Relaxed structures: TiZn on amorphous HfO2

The learned potential PET-MAD made the oxide and the electrode by melting and quenching. DFT then relaxed the atoms toward forces of 0.1 eV/Å.

A periodic stack of oxide and electrode (Hf42O84Ti37Zn37), relaxed in r2SCAN:
200
Lattice="10.5 0 0 0 10.5 0 0 0 26.22" pbc="T T T"
O 10.405 3.066 0.055
Hf 6.686 7.256 0.099
Hf 3.743 10.124 0.092
Hf 0.415 0.963 0.336
Hf 6.959 1.159 0.448
O 10.438 5.564 0.482
O 5.15 2.231 0.629
Hf 10.018 7.758 0.581
O 7.335 5.135 0.665
O 8.9 1.044 0.984
O 8.018 8.739 1.06
O 0.494 9.585 1.215
O 5.643 10.435 1.528
O 1.313 7.183 1.616
O 1.808 4.19 1.95
O 3.357 9.259 1.883
O 5.269 4.474 2.018
O 7.145 2.603 2.182
O 6.37 7.014 2.158
O 0.585 1.77 2.308
O 9.311 7.024 2.418
Hf 9.132 2.398 2.5
Hf 5.068 2.582 2.694
Hf 7.07 5.13 2.721
Hf 0.4 5.655 2.739
O 9.117 4.393 2.829
O 3.442 1.287 2.857
Hf 1.656 8.741 2.866
Hf 7.777 8.202 3.03
Hf 4.688 10.087 3.3
Hf 1.949 2.74 3.463
O 5.781 1.236 4.111
O 3.802 3.429 4.131
O 0.878 7.199 4.093
O 0.703 9.966 4.118
O 8.682 1.419 4.152
O 6.28 9.105 4.21
O 1.027 4.402 4.282
O 7.563 6.443 4.316
O 3.32 8.902 4.363
O 6.578 4.027 4.625
O 8.859 8.944 4.752
O 0.776 2.052 5.137
O 4.396 6.07 5.181
Hf 10.057 0.401 5.305
Hf 7.055 2.085 5.453
Hf 10.336 7.703 5.828
Hf 4.449 4.21 5.865
Hf 7.874 5.313 5.938
O 9.89 5.667 5.911
Hf 3.616 7.651 5.889
O 8.696 3.379 6.101
Hf 0.365 3.857 6.122
Hf 7.171 8.976 6.133
O 7.848 0.403 6.48
O 2.515 4.016 6.521
O 5.44 2.492 6.554
O 1.736 7.403 6.556
O 5.219 8.608 6.655
O 8.274 7.363 6.818
O 10.377 9.591 6.827
Zn 5.084 1.487 8.284
Zn 6.264 4.864 8.257
Zn 8.533 3.171 8.393
Ti 2.42 4.149 8.39
Ti 1.629 6.964 8.416
Ti 4.999 9.287 8.447
Zn 0.454 2.214 8.545
Ti 7.573 0.213 8.623
Ti 9.115 7.125 8.676
Ti 0.097 9.544 8.739
Zn 4.152 6.251 8.788
Zn 2.57 0.938 8.986
Zn 0.049 4.761 9.167
Zn 6.49 7.217 9.532
Zn 2.65 9.051 9.601
Zn 4.179 3.152 9.938
Zn 6.675 2.67 10.129
Ti 8.175 5.141 10.227
Ti 9.309 1.419 10.446
Zn 6.339 9.43 10.597
Zn 5.567 5.104 10.847
Ti 0.481 6.906 10.871
Ti 8.9 9.114 10.873
Ti 1.745 2.507 11.03
Zn 2.862 5.276 11.041
Ti 4.413 0.679 11.066
Ti 4.252 7.769 11.177
Zn 10.086 3.868 11.583
Ti 1.116 10.085 11.565
Zn 7.226 6.979 11.914
Ti 7.22 0.908 12.13
Ti 4.395 3.324 12.648
Ti 7.408 3.728 12.607
Zn 9.22 5.755 12.852
Ti 10.286 1.611 13.063
Zn 10.328 7.959 13.089
Ti 6.106 9.068 13.131
Zn 3.504 9.552 13.177
Ti 2.637 1.439 13.259
Ti 5.149 6.019 13.335
Ti 2.562 7.039 13.291
Ti 1.715 4.187 13.402
Zn 8.869 9.825 13.53
Ti 5.34 1.209 14.184
Ti 1.09 9.78 14.417
Zn 7.936 1.899 14.638
Ti 7.558 7.147 14.625
Zn 9.464 3.931 14.723
Ti 0.509 6.186 14.839
Zn 5.913 4.001 14.921
Ti 4.76 8.043 15.225
Zn 1.122 1.734 15.438
Ti 3.447 3.025 15.394
Ti 7.182 9.832 15.504
Ti 3.372 5.725 15.73
Zn 9.737 8.276 15.835
Ti 3.423 0.144 15.897
Zn 9.544 0.397 15.93
Zn 2.199 8.085 16.02
Zn 1.03 4.026 16.275
Zn 8.778 5.702 16.502
Zn 7.531 3.298 16.765
Zn 5.19 2.023 17.07
Zn 6.797 7.767 17.096
Zn 1.12 10.043 17.18
Zn 9.848 2.333 17.449
Ti 5.815 5.361 17.396
Zn 1.351 6.269 17.443
Zn 5.306 9.828 17.471
Ti 7.454 0.809 17.915
Ti 2.04 2.018 17.956
Zn 3.131 4.378 18.025
Ti 4.13 7.383 18.01
Ti 9.197 9.375 18.234
O 0.133 5.999 18.9
O 6.31 5.153 19.267
O 8.59 7.818 19.459
O 2.395 1.425 19.722
O 7.222 1.196 19.818
Hf 0.11 4.204 19.849
Hf 6.862 3.309 19.883
O 8.775 3.741 19.876
O 4.602 7.205 19.907
Hf 6.707 7.231 19.935
O 9.978 9.748 20.076
Hf 1.556 10.175 20.193
O 1.765 8.106 20.304
O 4.887 2.457 20.375
Hf 10.388 7.369 20.408
Hf 5.215 0.419 20.459
O 6.431 9.21 20.491
O 3.576 9.795 20.752
Hf 2.984 3.009 20.994
Hf 8.221 10.265 21.124
O 0.818 2.948 21.327
O 0.181 5.615 21.366
Hf 3.547 7.833 21.501
O 2.78 4.818 21.715
O 7.274 6.459 21.747
O 6.852 3.529 21.897
O 1.008 0.066 22.111
O 8.874 1.291 22.245
O 6.22 0.672 22.268
O 10.155 8.039 22.326
O 3.051 1.929 22.646
O 7.912 9.175 22.732
Hf 6.098 5.176 22.819
O 4.499 6.376 22.869
Hf 0.198 1.975 23.022
O 2.113 7.471 22.954
O 4.405 8.824 23.04
Hf 1.362 5.399 23.094
Hf 7.381 2.242 23.517
Hf 8.666 7.311 23.616
Hf 0.939 9.177 23.651
Hf 6.095 9.646 23.773
O 9.194 3.086 23.852
O 9.996 5.633 23.935
O 5.343 3.36 24.037
O 1.47 3.505 24.1
O 7.38 5.18 24.205
O 6.798 7.805 24.312
O 0.349 0.569 24.536
Hf 3.589 2.278 24.509
Hf 3.752 7.318 24.576
O 4.667 0.582 24.737
O 7.273 0.532 24.777
O 10.039 8.482 24.836
O 2.207 5.97 24.95
O 2.491 8.996 25.093
Hf 8.959 4.564 25.451
O 7.361 2.949 25.597
O 5.062 6.078 25.648
O 8.567 6.776 25.673
O 5.044 8.64 25.723
O 3.51 3.835 25.856
O 2.433 1.235 26.081
Hf 5.594 4.143 26.117
Hf 1.589 4.359 26.148

A periodic stack of oxide and electrode (Hf42O84Ti37Zn37), relaxed in r2SCAN:
200
Lattice="10.5 0 0 0 10.5 0 0 0 25.6574" pbc="T T T"
O 9.629 0.102 0.149
O 6.745 0.508 0.12
Hf 2.763 1.816 0.097
O 6.335 4.527 0.07
O 4.094 3.449 0.233
Hf 2.529 7.261 0.177
O 8.467 3.123 0.526
Hf 6.303 2.507 0.746
O 9.728 5.441 0.689
O 4.145 6.184 0.826
Hf 5.126 9.976 0.834
O 6.541 8.465 1.105
O 0.993 8.189 1.15
O 1.672 0.6 1.309
Hf 6.099 6.339 1.332
O 9.046 8.261 1.284
O 3.612 8.71 1.325
O 1.75 5.765 1.393
O 4.539 1.317 1.467
Hf 10.401 3.595 1.501
O 1.954 3.085 1.748
Hf 10.437 9.838 1.838
Hf 3.425 4.588 2.089
Hf 10.376 6.725 2.133
O 5.548 4.671 2.491
O 6.805 2.108 2.681
O 7.74 6.32 2.66
O 8.529 10.311 2.713
O 10.26 2.118 2.883
O 5.611 9.941 2.918
Hf 7.505 8.494 3.028
Hf 1.972 1.457 3.229
O 0.045 4.899 3.16
O 5.438 7.329 3.16
O 3.785 2.778 3.411
Hf 3.894 8.593 3.374
O 9.706 8.064 3.614
O 0.817 10.309 3.63
Hf 5.229 1.353 3.821
Hf 8.462 1.486 3.895
O 2.052 7.812 3.871
O 3.426 0.064 3.992
O 3.105 5.269 3.967
Hf 6.923 4.777 4.065
O 8.481 3.58 4.154
O 1.663 2.625 4.805
Hf 0.018 3.836 4.948
O 6.845 0.918 5.043
O 7.072 8.623 4.996
O 5.679 3.567 5.089
Hf 0.191 9.053 5.146
O 9.301 0.17 5.305
Hf 3.553 3.682 5.358
Hf 2.439 6.628 5.483
O 4.041 8.256 5.487
O 7.147 6.03 5.599
O 4.17 1.619 5.752
O 0.472 7.117 5.907
O 1.727 4.763 6.056
O 9.498 4.818 6.332
O 4.273 5.702 6.277
Hf 5.733 7.292 6.316
Hf 3.69 10.299 6.309
O 1.744 9.661 6.388
Hf 7.59 9.958 6.438
Zn 9.791 1.57 6.774
Hf 9.035 6.737 6.904
O 9.43 8.871 6.873
O 5.543 9.799 7.005
Zn 6.309 3.097 7.144
O 7.31 7.921 7.438
Ti 9.417 3.787 7.936
Zn 3.839 2.559 7.986
Ti 1.605 4.494 8.008
Zn 1.333 1.988 8.186
Ti 4.35 5.068 8.208
Ti 1.514 9.701 8.339
Zn 1.191 7.084 8.38
Zn 7.998 1.345 8.587
Zn 7.193 4.959 8.894
Ti 9.465 9.087 8.905
Ti 5.434 10.261 8.918
Zn 4.615 7.448 9.134
Ti 7.266 7.616 9.424
Zn 3.114 0.818 9.482
Ti 5.917 2.761 9.718
Ti 9.639 6.186 9.71
Ti 10.359 0.898 10.009
Zn 0.446 3.828 10.288
Ti 2.569 5.976 10.303
Zn 3.335 9.014 10.332
Zn 8.572 3.208 10.405
Ti 3.021 3.208 10.636
Ti 7.512 10.288 10.638
Zn 0.921 8.298 10.719
Ti 5.143 5.254 10.752
Zn 4.869 0.892 11.429
Ti 7.748 5.538 11.562
Ti 5.733 8.39 11.601
Ti 8.851 8.152 11.707
Ti 2.031 0.075 11.954
Ti 0.601 5.822 12.245
Ti 7.272 2 12.313
Zn 0.876 2.392 12.366
Zn 9.569 0.305 12.499
Zn 5.029 3.351 12.501
Ti 3.115 7.568 12.6
Zn 3.004 4.803 12.814
Zn 9.409 3.785 12.865
Ti 5.519 6.169 13.174
Zn 0.706 8.361 13.237
Zn 4.376 10.004 13.32
Ti 6.99 10.096 13.507
Ti 3.136 1.865 13.839
Ti 7.113 4.161 14.025
Zn 7.495 7.496 14.009
Ti 9.808 6.407 14.449
Zn 0.658 0.915 14.509
Zn 9.281 9.297 14.533
Zn 5.797 1.833 14.567
Zn 2.402 9.558 14.59
Ti 0.937 3.99 14.748
Ti 8.534 1.79 14.756
Ti 5.04 7.947 14.948
Ti 4.428 4.357 15.039
Ti 2.19 6.347 15.049
Zn 4.614 10.473 15.895
Zn 8.888 4.202 15.999
Zn 6.695 5.971 15.974
Zn 0.684 8.479 16.155
Zn 7.15 10.363 16.328
Zn 3.855 2.258 16.445
Ti 6.538 3.228 16.702
Ti 8.482 7.914 16.724
Zn 9.719 0.045 16.78
Zn 0.155 2.459 16.786
Zn 3.23 8.545 16.751
Zn 4.355 6.146 16.931
Ti 1.961 0.444 16.961
Ti 0.1 5.807 16.961
Ti 2.355 4.231 17.461
Ti 5.79 8.314 17.751
Zn 2.264 6.802 18.057
O 9.315 6.795 18.059
O 6.829 3.707 18.513
Hf 7.874 5.562 18.829
O 2.306 0.292 18.882
O 6.913 7.378 19.111
O 5.306 9.489 19.439
Hf 1.078 1.812 19.476
O 1.985 3.668 19.507
O 4.385 2.127 20.027
O 9.781 1.587 20.056
Hf 3.838 0.124 20.224
O 9.526 5.05 20.249
Hf 6.03 3.29 20.309
Hf 1.05 5.545 20.329
O 7.026 5.029 20.664
Hf 6.802 8.69 20.662
O 8.818 9.381 20.704
O 2.177 1.415 21.257
O 7.522 2.524 21.274
O 2.96 5.563 21.258
Hf 3.022 3.308 21.421
O 2.916 9.103 21.414
Hf 8.721 0.793 21.523
O 0.788 7.153 21.55
O 6.753 0.048 21.581
O 1.03 4.044 21.833
O 5.282 7.792 21.803
Hf 8.579 4.235 21.888
O 4.918 3.783 21.965
O 7.923 7.402 21.958
Hf 9.804 8.358 22.183
O 4.408 0.537 22.29
Hf 3.304 7.223 22.331
O 10.47 10.313 22.584
O 9.481 2.502 22.804
Hf 2.758 10.289 23.123
O 7.101 4.911 23.276
Hf 6.484 7.011 23.321
Hf 6.091 0.471 23.527
O 9.631 5.037 23.519
O 8.194 0.384 23.635
O 2.953 3.395 23.557
O 4.66 6.146 23.648
Hf 1.083 4.432 23.777
Hf 4.935 4.123 24.009
O 2.853 8.464 24.004
O 9.325 8.251 24.069
O 6.295 8.961 24.148
O 1.627 0.981 24.241
Hf 10.104 1.189 24.176
O 6.008 2.395 24.229
O 1.987 6.102 24.166
O 4.065 0.32 24.804
Hf 8.276 4.891 25.061
O 0.583 3.029 25.217
O 7.351 6.729 25.223
Hf 8.123 9.141 25.337

A periodic stack of oxide and electrode (Hf42O84Ti37Zn37), relaxed in r2SCAN:
200
Lattice="10.5 0 0 0 10.5 0 0 0 25.9031" pbc="T T T"
O 5.106 3.941 0.027
O 2.592 4.557 0.07
O 6.786 9.065 0.138
O 4.312 9.627 0.128
Hf 0.484 4.335 0.248
Hf 1.007 0.554 0.307
O 8.12 0.708 0.295
O 6.303 6.112 0.29
Hf 4.264 5.853 0.603
Hf 7.353 4.349 0.665
O 9.185 8.033 0.668
O 2.882 7.428 0.971
Hf 0.686 7.467 1.122
O 5.147 1.463 1.174
Hf 3.442 2.956 1.151
Hf 7.292 7.547 1.4
O 9.314 3.593 1.522
O 1.454 3.068 1.816
O 0.577 5.605 1.93
O 10.377 0.564 2.027
Hf 8.717 1.674 2.032
O 2.157 10.277 2.008
Hf 3.784 9.066 2.07
O 7.018 2.991 2.259
O 4.068 4.764 2.261
O 5.319 7.566 2.281
O 7.555 5.626 2.368
O 0.102 8.267 3.023
O 7.46 0.587 3.208
Hf 5.627 1.649 3.214
O 3.744 2.449 3.159
O 7.764 8.185 3.317
O 4.713 10.272 3.321
Hf 0.529 3.996 3.426
Hf 0.857 10.061 3.628
O 9.29 2.731 3.872
O 2.92 8.418 3.93
Hf 7.822 4.263 3.998
Hf 3.914 4.257 4.218
O 9.674 5.243 4.25
Hf 6.038 7.163 4.233
O 5.87 3.535 4.41
O 2.042 5.095 4.362
Hf 9.361 7.238 4.478
O 9.775 0.257 4.725
O 4.444 6.116 4.834
O 2.245 0.261 4.982
O 1.005 2.712 5.007
O 7.442 6.046 4.989
Hf 7.625 10.083 5.006
O 5.792 0.927 5.229
Hf 2.398 6.934 5.294
O 5.923 8.805 5.266
Hf 4.098 9.833 5.347
O 0.57 7.493 5.467
O 8.577 8.511 5.804
Hf 9.628 2.043 5.909
O 7.849 3.23 5.896
O 3.9 3.131 5.959
Hf 2.337 1.869 6.332
Hf 5.898 2.578 6.49
O 3.476 8.219 6.513
O 8.075 0.734 6.631
O 3.851 0.559 6.951
O 0.599 1.469 7.3
Zn 8.633 8.634 7.75
Zn 7.786 3.947 8.045
Zn 10.147 4.566 7.973
Ti 3.591 7.384 8.237
Zn 5.668 5.309 8.427
Ti 7.432 0.612 8.497
Zn 0.16 7.022 8.503
Zn 3.652 3.608 8.568
Zn 1.916 5.296 8.628
Zn 8.182 6.289 8.587
Ti 4.658 0.547 8.71
Ti 0.894 2.498 8.948
Zn 0.958 9.15 9.357
Ti 6.013 2.774 9.636
Ti 6.134 8.72 9.725
Zn 8.867 2.62 9.785
Zn 9.888 0.368 10.072
Zn 3.43 9.151 10.123
Ti 8.824 8.257 10.217
Zn 3.234 2.085 10.402
Ti 4.104 5.737 10.462
Ti 9.879 5.334 10.7
Ti 1.865 7.151 10.753
Ti 6.912 6.009 10.864
Ti 7.552 0.571 11.228
Zn 1.794 0.141 11.299
Ti 1.933 4.377 11.322
Ti 4.859 0.233 11.632
Ti 0.217 2.278 11.835
Zn 7.743 3.441 11.79
Zn 4.573 7.868 11.899
Ti 4.908 3.765 12.046
Ti 7.047 8.603 12.29
Ti 9.957 9.435 12.367
Zn 2.874 2.037 12.874
Zn 8.786 6.8 12.873
Zn 0.763 6.514 13.006
Zn 6.223 1.935 13.207
Zn 9.598 4.302 13.204
Ti 3.493 5.784 13.296
Ti 2.448 8.922 13.297
Zn 6.176 6.209 13.378
Ti 8.891 1.384 13.597
Ti 1.494 3.933 14.111
Ti 0.971 0.649 14.191
Zn 6.793 10.232 14.192
Zn 7.307 4.04 14.315
Zn 4.929 8.395 14.422
Ti 4.228 0.582 14.696
Ti 4.5 3.375 14.805
Ti 10.441 8.788 14.931
Zn 9.662 5.885 15.239
Zn 1.865 6.852 15.228
Ti 7.647 7.856 15.305
Zn 6.683 1.877 15.697
Zn 5.688 5.633 15.742
Ti 9.73 2.714 15.754
Zn 8.55 0.09 15.949
Zn 2.235 2.153 16.005
Ti 2.464 9.398 16.009
Zn 3.188 5.002 16.189
Zn 0.796 4.739 16.698
Zn 7.666 4.183 16.838
Zn 4.25 7.514 16.798
Ti 6.021 9.721 16.844
Ti 0.364 0.34 17.157
Ti 0.512 7.692 17.317
Ti 4.638 1.58 17.401
Zn 6.596 6.905 17.76
Zn 8.972 6.101 17.936
Ti 8.484 8.837 17.877
Ti 7.525 1.457 18.137
Ti 5.286 4.139 18.073
Ti 9.815 3.649 18.571
O 1.446 7.435 19.042
O 0.707 0.644 19.057
O 3.703 1.893 19.142
O 3.708 5.196 19.122
Hf 1.759 5.45 19.258
Hf 0.454 9.169 19.721
O 1.063 3.38 19.782
O 8.751 9.271 19.798
O 7.479 1.354 20.029
O 5.916 3.922 20.02
Hf 5.001 6.43 20.04
Hf 2.016 1.581 20.257
O 9.051 3.632 20.34
Hf 5.453 1.869 20.373
O 4.317 8.212 20.437
Hf 8.604 7.257 20.612
O 1.978 9.943 20.984
O 6.806 6.182 21.075
O 5.743 10.482 21.247
O 1.65 5.343 21.3
O 10.415 7.994 21.299
Hf 7.84 10.335 21.419
Hf 7.44 4.181 21.472
O 3.678 1.342 21.616
Hf 0.115 3.891 21.736
Hf 4.011 9.629 21.735
O 9.81 0.046 21.903
O 7.398 8.396 21.854
O 9.15 5.637 21.991
O 4.371 6.042 21.993
O 1.324 2.243 22.183
O 6.292 2.649 22.182
O 8.986 3.06 22.814
Hf 0.652 9.348 22.815
Hf 6.134 7.04 22.985
Hf 2.674 5.678 23.058
O 2.075 7.656 23.168
O 6.595 5.009 23.328
O 4.825 8.666 23.335
O 3.586 3.715 23.427
Hf 2.889 1.796 23.501
O 2.563 10.191 23.52
O 0.692 4.742 23.582
O 7.634 0.142 23.671
O 9.933 8.147 23.83
Hf 5.567 3.391 23.942
Hf 9.56 6.167 23.963
O 4.858 1.406 24.179
O 7.693 7.321 24.223
Hf 8.895 1.783 24.319
O 10.197 0.047 24.573
O 3.997 6.547 24.575
Hf 3.167 8.467 24.757
Hf 8.553 9.171 24.917
O 7.205 2.733 25.084
O 10.483 2.362 25.44
O 8.904 4.944 25.389
O 0.561 6.348 25.405
Hf 5.946 0.44 25.595
O 2.57 1.669 25.588
O 1.388 9.085 25.715

A periodic stack of oxide and electrode (Hf42O84Ti37Zn37), relaxed in r2SCAN:
200
Lattice="10.5 0 0 0 10.5 0 0 0 25.7937" pbc="T T T"
Hf 5.523 1.531 0.078
Hf 8.206 4.514 0.09
Hf 8.581 8.935 0.128
Hf 5.545 6.55 0.371
O 1.802 0.076 0.599
O 4.447 10.454 0.724
O 6.797 8.31 0.796
O 9.692 7.42 0.988
O 1.783 7.839 0.992
O 6.987 0.648 1.186
O 1.449 5.23 1.17
O 6.947 5.446 1.424
O 4.244 7.887 1.445
O 5.066 2.737 1.536
O 4.003 5.281 1.535
O 10.383 1.904 1.732
O 9.375 4.563 1.683
O 2.473 2.764 1.76
O 9.305 9.774 1.789
Hf 5.767 9.515 2.247
Hf 2.754 6.661 2.357
Hf 2.397 0.673 2.527
Hf 0.582 3.762 2.464
Hf 8.495 1.165 2.584
O 7.643 2.9 2.901
Hf 10.164 8.184 2.87
Hf 4.234 3.688 2.981
O 1.124 9.761 3.207
Hf 7.835 4.879 3.292
O 4.012 10.246 3.254
O 1.041 6.809 3.492
O 7.274 10.328 3.541
O 8.831 6.789 3.591
O 2.228 4.437 3.689
O 5.675 4.881 3.704
O 5.679 8.261 3.737
O 9.833 3.875 4.122
O 1.743 1.59 4.244
O 3.467 6.886 4.316
O 9.457 0.996 4.501
O 4.287 2.548 4.637
O 9.695 8.929 4.837
Hf 4.383 9.012 5.077
Hf 1.833 5.851 5.196
Hf 0.777 10.32 5.206
O 7.53 5.489 5.305
Hf 7.819 10.306 5.471
Hf 5.238 5.697 5.56
O 2.477 9.454 5.593
O 5.7 0.008 5.655
Hf 8.867 7.056 5.687
Hf 9.629 2.748 5.835
Hf 2.503 2.81 5.784
O 7.67 1.852 5.992
O 3.418 4.814 6.009
Hf 5.641 2.035 6.24
O 0.918 4.083 6.174
O 7.502 8.438 6.224
O 0.302 6.587 6.264
O 4.955 7.571 6.423
O 0.725 1.505 6.547
O 5.906 4.01 6.533
O 3.71 1.926 7.06
Ti 7.503 4.956 7.371
Ti 10.431 5.152 7.66
Ti 6.439 7.581 7.673
Ti 0.443 1.152 8.515
Zn 8.846 9.84 8.504
Zn 6.76 0.707 8.726
Zn 4.98 5.09 8.824
Zn 8.806 7.051 8.807
Zn 0.349 8.527 8.842
Ti 3.971 1.556 8.907
Zn 4.83 9.6 8.922
Zn 9.08 3.119 8.962
Zn 2.396 9.911 9.231
Zn 6.372 3.105 9.43
Zn 1.734 3.305 9.525
Zn 2.631 5.522 9.851
Zn 4.609 7.247 9.963
Ti 7.19 5.661 10.152
Ti 6.879 8.895 10.308
Ti 10.475 5.362 10.389
Zn 4.093 3.518 10.805
Zn 1.805 7.69 10.757
Ti 8.563 0.62 10.919
Zn 2.471 1.329 11.122
Zn 0.566 10.084 11.065
Ti 5.893 1.105 11.237
Zn 0.048 2.387 11.226
Zn 8.024 3.225 11.384
Ti 9.271 7.844 11.37
Ti 4.06 9.459 11.47
Zn 6.038 7.069 12.12
Zn 8.546 5.407 12.411
Ti 3.474 6.332 12.431
Ti 2.137 3.715 12.688
Ti 5.745 4.145 12.775
Ti 0.677 6.132 12.873
Ti 6.822 9.75 12.956
Ti 4.261 1.278 13.127
Ti 1.908 8.792 13.22
Ti 9.521 9.919 13.325
Zn 9.999 3.465 13.472
Ti 1.232 1.181 13.579
Ti 7.622 1.73 13.655
Zn 4.592 8.381 13.915
Ti 7.794 7.375 13.996
Zn 7.591 4.555 14.545
Zn 10.28 7.838 14.563
Zn 3.713 4.557 14.699
Zn 5.524 6.155 14.779
Zn 5.709 0.343 15.113
Ti 2.336 6.772 15.067
Ti 3.246 2.084 15.172
Zn 9.735 5.52 15.245
Zn 3.235 9.959 15.261
Zn 9.832 1.454 15.492
Ti 1.21 3.738 15.534
Ti 5.761 3.009 15.561
Ti 8.271 9.584 15.6
Ti 0.683 9.715 16.04
Zn 8.428 3.33 16.526
Ti 5.691 8.553 16.46
Zn 7.655 6.73 16.662
Zn 7.21 1.064 17.01
Zn 4.506 6.083 17.135
Ti 1.704 1.364 17.183
Ti 0.002 7.302 17.168
Ti 2.954 8.402 17.43
Ti 4.365 0.641 17.453
Ti 3.562 3.442 17.463
Zn 2.015 5.681 17.555
Zn 10.328 4.454 17.733
Zn 6.307 4.245 17.761
Ti 8.612 9.325 18.176
Ti 9.569 1.476 18.318
O 0.966 1.167 19.029
O 10.06 7.892 18.985
O 2.919 8.77 19.32
Hf 0.924 9.496 19.325
O 4.544 0.576 19.488
O 3.767 3.409 19.502
Hf 7.355 6.542 19.542
O 7.129 8.705 19.549
O 6.475 4.745 19.765
Hf 4.883 8.89 19.844
Hf 2.797 1.686 19.862
O 7.135 2.175 19.877
O 9.006 5.304 19.875
O 9.665 2.595 20.064
O 9.516 10.281 20.105
Hf 4.066 5.312 20.241
O 5.351 6.977 20.269
Hf 0.274 6.418 20.44
O 2.178 5.77 20.512
Hf 8.074 3.712 20.777
Hf 5.703 1.534 20.966
O 1.696 0.251 21.162
O 0.898 8.237 21.23
O 8.702 7.406 21.252
Hf 8.085 9.316 21.287
Hf 10.334 1.359 21.444
O 6.148 10.142 21.431
O 3.858 1.816 21.76
O 3.933 8.84 21.869
O 4.564 4.691 22.055
O 1.306 2.767 22.203
O 7.432 5.067 22.348
O 10.281 5.6 22.308
O 8.739 0.42 22.407
O 6.576 2.613 22.484
O 9.206 2.909 22.51
Hf 2.049 9.193 22.538
O 7.188 8.353 23.065
Hf 8.486 6.62 23.175
Hf 5.39 9.319 23.325
Hf 2.717 1.694 23.39
Hf 0.264 4.013 23.532
Hf 5.832 4.371 23.46
O 0.987 0.467 23.632
Hf 8.054 1.696 23.843
O 3.499 10.31 23.923
O 6.324 0.454 24.187
O 1.84 8.152 24.277
O 1.728 5.239 24.447
O 9.588 7.956 24.356
O 4.096 2.625 24.618
O 9.58 5.413 24.704
O 7.026 5.922 24.684
O 4.763 8.049 24.733
O 1.55 2.741 24.871
O 4.573 5.18 24.938
O 9.494 2.844 24.967
O 9.063 0.291 25.097
O 6.895 3.093 25.053
Hf 0.622 6.831 25.36
Hf 0.312 1.194 25.569
Hf 2.947 4.165 25.735
Hf 3.155 9.025 25.722
